Relaxed structures: Im-3m Ta(110) on Im-3m W(110)

1 cell of Ta(110) on 1 of W(110), with [1-11] along [1-1-1]; the film is strained by −4.1% and −4.1% in the plane and +4.4% along its normal. The learned potential PET-MAD placed the film on the substrate, for up to three pairs of terminations. DFT then relaxed up to 6 Å on each side of the interface, with the rest of the substrate held and the rest of the film rigid, and the same atoms of each slab alone.

The interface (Ta5W6), relaxed in r2SCAN+rVV10:
11
Lattice="2.7356 0 0 -0.9119 2.5792 0 0 0 36" pbc="T T F"
W 0.913 1.292 6.504
W 0.001 0.001 8.656
W 0.912 1.29 10.883
W -0.911 2.578 13.119
W 0.915 1.288 15.343
W -0.906 2.576 17.564
Ta 0.919 1.285 19.899
Ta -0.905 2.575 22.318
Ta 0.92 1.284 24.755
Ta -0.903 2.575 27.204
Ta 0.921 1.285 29.527

The slab of Im-3m W(110) alone (W6), relaxed in r2SCAN+rVV10:
6
Lattice="2.7356 0 0 -0.9119 2.5792 0 0 0 24" pbc="T T F"
W 0.913 1.292 6.5
W 0.001 0.001 8.651
W 0.912 1.29 10.879
W 2.735 0 13.107
W 0.911 1.29 15.355
W 2.735 0 17.514

The strained slab of Im-3m Ta(110) alone (Ta5), relaxed in r2SCAN+rVV10:
5
Lattice="2.7356 0 0 -0.9119 2.5792 0 0 0 23.04" pbc="T T F"
Ta 0.94 1.271 6.722
Ta -0.884 2.561 9.103
Ta 0.94 1.271 11.52
Ta -0.884 2.561 13.969
Ta 0.941 1.271 16.292
